Relaxed surfaces of InMg11Se8S4 (P1)

Miller indices refer to the conventional cell with roughly a = 11.0 Å, b = 10.9 Å, c = 14.3 Å, alpha = 122.9°, beta = 123.1°, gamma = 68.6°. A slab's termination, or an adsorbate's site, needn't be the most stable one. Unless it was free, the lattice is the bulk crystal's, which may come from another functional.

A (001) slab (2 In, 22 Mg, 8 S and 16 Se atoms), relaxed in r2SCAN with the first 21 atoms held:
48
Lattice="10.9095 0 0 4.033 10.3159 0 0 0 24.2233" pbc="T T F"
Mg 7.219 3.827 10.005
Mg 5.006 7.181 9.995
Se 7.132 1.228 10.247
Se 13.52 8.079 10.261
S 5.128 4.876 10.623
Mg 11.188 4.016 11.208
Mg 8.922 7.279 11.214
Mg 2.585 0.418 11.288
Se 11.103 1.403 11.602
S 8.899 4.836 11.561
Se 6.591 8.236 11.724
Mg 6.385 0.53 12.591
Mg 4.192 4.176 12.699
Mg 12.711 7.606 12.657
S 10.401 8.403 12.834
Se 4.089 1.604 13.019
Se 12.702 5.053 13.016
Mg 8.087 4.419 13.837
In 10.343 0.824 14.02
Mg 5.704 7.72 14.047
Se 7.969 1.844 14.23
Se 7.813 4.095 7.498
Se 5.477 7.632 7.491
S 10.24 0.781 7.604
Mg 7.675 6.546 7.669
Mg 10.088 3.126 7.777
Mg 5.492 10.103 7.866
In 4.059 3.829 8.165
Se 9.6 7.865 8.686
Se 12.042 4.362 8.776
Mg 5.333 0.032 9.047
S 3.208 1.004 8.953
Mg 11.861 6.81 8.96
Mg 9.496 0.302 9.855
S 3.378 8.633 14.223
Se 5.724 5.207 14.39
Mg 9.488 7.854 15.33
Mg 3.169 0.962 15.488
Mg 11.774 4.369 15.462
S 0.896 1.893 15.618
Se 9.49 5.351 15.646
Se 7.171 8.79 15.731
Mg 6.718 0.999 16.346
Mg 13.169 7.786 16.29
Mg 4.54 4.322 16.444
S 4.746 2.061 16.99
Se 11.142 8.981 16.963
Se 2.486 5.483 17.127

A (001) slab (2 In, 22 Mg, 8 S and 16 Se atoms), relaxed in r2SCAN with the first 22 atoms held:
48
Lattice="10.9095 0 0 4.033 10.3159 0 0 0 24.5732" pbc="T T F"
Mg 8.027 6.763 10.088
Mg 10.434 3.278 10.204
Mg 5.645 10.193 10.172
Se 5.637 7.626 10.429
S 10.27 0.817 10.508
Se 8.029 4.231 10.471
In 4.108 3.239 11.405
Mg 12.044 6.858 11.413
Mg 5.473 0.106 11.495
Se 9.674 7.83 11.736
Se 12.177 4.314 11.791
S 3.123 0.589 11.89
Mg 9.478 0.286 12.763
Mg 7.219 3.827 12.923
Mg 5.006 7.181 12.913
Se 7.132 1.228 13.166
Se 13.52 8.079 13.179
S 5.128 4.876 13.541
Mg 11.188 4.016 14.126
Mg 8.922 7.279 14.133
Mg 2.585 0.418 14.206
Se 11.103 1.403 14.52
Se 4.567 4.436 7.513
Se 2.359 0.492 7.799
Mg 2.499 2.998 7.805
Se 11.069 3.85 7.776
S 8.747 7.287 7.806
Mg 10.864 6.293 8.024
Mg 8.543 9.616 7.968
Mg 4.039 6.424 8.914
Se 6.366 0.669 9.033
S 12.751 7.492 9.053
Mg 6.074 3.248 9.178
Mg 12.62 9.884 9.401
S 8.878 4.808 14.411
Se 6.573 8.227 14.583
Mg 6.19 0.468 15.59
Mg 12.51 7.425 15.616
Mg 4.048 4.085 15.735
S 10.348 8.407 15.696
Se 3.982 1.567 15.9
Se 12.595 4.959 15.962
Mg 7.701 4.115 16.421
In 9.797 0.44 16.494
Mg 5.321 7.371 16.59
S 14.177 8.501 17.192
Se 7.826 1.713 17.318
Se 5.702 5.111 17.483

A (1-10) slab (4 In, 44 Mg, 16 S and 32 Se atoms), relaxed in r2SCAN with the first 32 atoms held:
96
Lattice="13.8819 0 0 2.5708 14.2041 0 0 0 25.0686" pbc="T T F"
Se 13.041 1.342 11.34
Mg 14.286 3.651 11.286
Mg 6.724 0.2 11.355
Se 10.607 6.793 11.371
Mg 8.098 7.256 11.416
Se 4.343 10.317 11.389
Mg 15.667 10.627 11.382
Se 8.067 12.119 11.413
Mg 5.548 12.574 11.443
Se 11.849 13.879 11.374
Mg 10.482 1.925 11.522
Se 2.918 3.27 11.458
Se 6.918 5.009 11.496
Mg 4.38 5.421 11.465
Mg 11.951 8.997 11.563
Se 14.452 8.403 11.701
Se 13.375 4.649 13.368
S 4.118 6.759 13.431
In 13.733 0.137 13.528
Mg 3.571 1.903 13.526
S 9.8 3.174 13.523
Mg 10.986 5.339 13.466
Se 7.559 8.638 13.504
Mg 5.015 8.965 13.474
S 11.234 10.386 13.496
Mg 8.817 10.875 13.533
Se 15.007 12.089 13.485
Mg 12.404 12.537 13.482
S 4.902 13.905 13.496
Se 6.082 1.394 13.583
Mg 7.377 3.617 13.608
In 1.345 6.813 14.199
In 6.806 0.327 6.666
Se 8.12 11.918 7.081
Se 13.194 1.332 7.178
Se 6.891 4.881 7.185
S 3.073 3.172 7.332
S 10.619 6.722 7.321
Se 14.41 8.373 7.279
S 4.253 10.286 7.307
S 11.978 13.758 7.275
Mg 5.733 12.136 7.633
Mg 10.742 1.414 7.664
Mg 0.741 3.297 7.737
Mg 4.385 5.075 7.716
Mg 11.999 8.681 7.764
Mg 1.926 10.4 7.768
In 8.278 6.858 7.888
Mg 4.944 9.024 9.229
Mg 8.73 10.869 9.239
Mg 12.541 12.554 9.228
Mg 16.276 14.096 9.213
Mg 3.733 1.915 9.319
Se 9.988 3.212 9.335
S 13.755 4.971 9.284
Mg 11.333 5.388 9.319
Se 4.949 13.888 9.332
S 6.119 1.507 9.418
Mg 7.421 3.514 9.425
Se 3.675 6.791 9.385
S 7.448 8.593 9.393
S 15.004 11.987 9.41
Mg 14.969 7.146 9.469
Se 11.239 10.324 9.466
S 13.074 1.475 15.536
Mg 10.564 1.943 15.549
Se 2.966 3.325 15.546
Se 10.548 6.855 15.51
Se 4.231 10.405 15.501
S 8.011 12.166 15.496
Mg 14.288 3.728 15.586
S 6.813 4.994 15.583
Mg 4.365 5.546 15.565
Mg 7.994 7.187 15.646
Mg 5.575 12.602 15.584
Se 11.858 13.903 15.57
Mg 6.728 0.064 15.729
Mg 11.763 9.178 15.658
Mg 15.579 10.864 15.82
S 14.139 8.972 15.971
Mg 15.062 7.027 17.111
Mg 7.577 3.393 17.223
Mg 11.351 5.199 17.233
Mg 8.661 10.564 17.197
Mg 3.801 1.686 17.271
Mg 4.984 8.737 17.255
Mg 12.627 12.237 17.335
Mg 16.425 14.162 17.291
Se 10.013 3.153 17.71
Se 13.755 4.951 17.745
Se 3.618 6.738 17.703
Se 4.976 13.877 17.702
Se 6.201 1.403 17.835
Se 7.398 8.498 17.756
Se 11.043 10.387 17.806
Se 15.05 12.227 17.919

A (10-1) slab (4 In, 44 Mg, 16 S and 32 Se atoms), relaxed in r2SCAN with the first 53 atoms held:
96
Lattice="10.9095 0 0 3.7903 11.9174 0 0 0 33.0491" pbc="T T F"
S 7.199 8.116 11.445
Mg 12.713 11.508 11.474
S 3.282 9.569 11.831
Mg 5.006 0.742 11.887
Se 10.381 10.649 12.137
Mg 1.135 2.242 12.211
Se 2.61 0.13 12.596
Mg 8.027 3.489 12.67
Se 9.674 1.548 12.964
Mg 4.004 4.775 13.193
Se 5.637 2.822 13.316
Mg 11.154 5.977 13.491
S 1.749 4.046 13.806
In 7.257 7.362 13.837
S 8.791 5.389 14.15
Mg 3.299 8.784 14.158
Mg 10.408 10.018 14.592
Se 4.882 6.75 14.68
Se 11.913 7.952 14.959
Mg 6.391 11.387 15.066
Mg 9.506 0.7 15.425
Se 8.017 9.326 15.361
S 7.156 0.14 15.702
Mg 5.645 2 15.761
Se 4.046 10.632 15.759
Mg 1.86 3.206 16.128
S 3.393 1.306 16.479
Mg 8.813 4.649 16.57
Se 10.38 2.652 16.894
Mg 5 6.047 17.188
Se 6.469 3.951 17.299
Mg 12.016 7.184 17.435
Se 2.638 5.136 17.63
Mg 8.101 8.608 17.904
Se 9.616 6.534 18.104
Mg 4.133 9.783 18.227
In 11.931 11.408 18.317
S 5.813 7.949 18.506
Mg 3.557 0.569 18.847
S 12.951 8.787 18.928
Se 9.091 10.614 19.137
Mg 10.421 1.924 19.383
Se 4.942 11.851 19.605
Mg 6.497 3.449 19.842
Mg 2.618 4.496 20.11
Se 8.112 1.631 20.372
Se 4.178 2.505 20.45
Mg 9.625 5.809 20.578
S 11.232 3.866 20.845
Mg 5.836 7.259 20.874
S 7.315 5.32 21.231
Mg 12.829 8.41 21.287
Se 3.505 6.4 21.537
Se 6.266 6.526 7.472
In 3.816 4.947 7.823
Mg 4.905 8.522 7.756
Se 13.374 8.084 7.914
Se 9.437 9.325 8.163
Mg 11.817 9.968 8.254
Mg 8.142 11.363 8.636
Se 5.658 10.767 8.704
S 8.86 0.221 9.033
Mg 0.296 0.795 8.984
Mg 7.225 1.99 9.359
S 4.956 1.521 9.526
Se 1.29 2.905 9.711
Mg 10.505 4.671 9.941
Mg 6.417 6.243 9.965
Se 8.055 4.206 10.174
Mg 2.61 7.598 10.462
Se 4.099 5.587 10.738
Mg 9.468 8.741 10.671
Se 11.116 6.816 11.051
Mg 5.613 10.033 11.277
Mg 8.839 9.93 21.565
Se 10.417 7.888 22.065
Mg 4.899 11.252 22.157
Se 6.505 9.245 22.325
Mg 8.068 0.754 22.725
Se 13.387 10.424 22.863
Mg 4.222 1.754 23.002
S 9.62 11.689 23.057
In 11.356 3.067 23.363
S 1.931 1.097 23.501
Mg 7.454 4.441 23.694
Mg 10.881 9.863 23.895
Mg 3.698 5.55 24.109
Se 9.034 2.464 24.245
Se 5.203 3.567 24.355
Mg 6.511 7.902 24.528
Se 12.245 4.934 24.831
Mg 10.572 6.805 24.77
Mg 13.602 8.945 25.085
Se 8.198 6.304 25.237
S 4.412 7.468 25.445
S 11.4 8.805 25.876

A (01-1) slab (4 In, 44 Mg, 16 S and 32 Se atoms), relaxed in r2SCAN with the first 53 atoms held:
96
Lattice="11.0763 0 0 -3.9121 11.8904 0 0 0 32.7842" pbc="T T F"
Mg -1.692 6.224 11.4
S 3.729 9.336 11.432
Mg 5.283 4.808 11.733
S -0.14 8.132 11.859
Se 6.932 6.797 12.091
Mg 1.337 3.505 12.265
Mg 8.506 2.187 12.598
Se 2.931 5.477 12.64
Mg 4.488 0.914 12.996
Se -1.021 4.231 12.953
Se 6.1 2.883 13.271
In -3.351 11.52 13.42
S 2.143 1.573 13.681
Mg 3.828 10.169 13.734
S 9.297 0.25 14.077
Mg -0.07 8.8 14.222
Se 1.447 10.872 14.429
Mg 6.909 7.46 14.563
Se -2.535 9.515 14.859
Mg 2.888 6.225 15.111
Se 4.563 8.216 15.241
Mg -1.032 5.041 15.424
Mg 6.106 3.754 15.688
Se 0.567 6.998 15.916
S 7.692 5.621 15.979
Mg 2.217 2.353 16.079
S 3.773 4.252 16.335
Mg 9.267 1.011 16.45
Se -0.189 2.964 16.719
Mg 1.504 11.622 16.891
Se 6.924 1.793 17.127
Mg -2.582 10.281 17.349
Se 2.982 0.367 17.529
Mg 4.599 9.016 17.685
Se 6.159 11.04 17.978
Mg 7.636 6.308 18.344
S 2.496 9.978 18.3
Mg 3.795 4.859 18.706
S -2.227 8.345 18.693
In 0.6 7.882 18.846
Se 5.243 6.921 19.086
Mg -0.223 3.427 19.254
Se 1.513 5.171 19.631
Mg 7.06 2.213 19.659
Se 8.493 4.33 19.829
Mg 2.819 1.006 20.013
Se 4.619 2.909 20.255
Mg 6.116 11.601 20.487
S 0.537 1.584 20.712
Mg 2.281 10.362 20.679
Mg -1.821 8.947 21.013
S 7.744 0.381 21.139
Se -0.172 10.936 21.371
In 7.304 1.872 7.401
Se 3.086 10.923 7.46
Mg 1.407 9.148 7.695
Se -1.046 9.47 7.82
Se 6.102 8.132 8.135
Mg 8.525 7.509 8.197
Mg 4.676 6.163 8.508
Se 2.217 6.862 8.65
Mg 0.489 5.064 8.905
S -1.787 5.45 9.088
S 5.303 4.061 9.376
Mg 3.819 2.267 9.601
Se 1.342 2.786 9.685
Mg 10.784 0.841 9.823
Mg 3.116 11.223 9.964
Se 8.431 1.472 10.13
Mg -0.896 9.939 10.327
Se 4.558 0.094 10.568
Mg 5.981 8.689 10.637
Se -3.348 10.642 10.89
Mg 2.146 7.491 11.265
Mg 5.205 7.578 21.518
Se 6.886 9.503 21.961
Mg 1.392 6.123 22.061
Se 2.849 8.28 22.132
Mg 8.481 4.811 22.331
Se -1.108 7.035 22.654
S 6.157 5.691 22.769
In 4.495 3.656 22.855
Mg 0.678 2.43 23.158
S 2.242 4.375 23.447
Mg 7.916 1.191 23.576
Mg 7.446 7.491 23.718
Se 9.444 3.178 23.863
Mg -0.06 11.798 23.991
Se 5.508 1.862 24.289
Mg 2.889 9.595 24.364
Se 1.53 0.568 24.582
Mg 7.054 10.597 24.658
Mg -0.968 8.516 24.909
Se 4.642 11.133 25.067
S 0.79 9.946 25.321
S 7.9 8.553 25.707
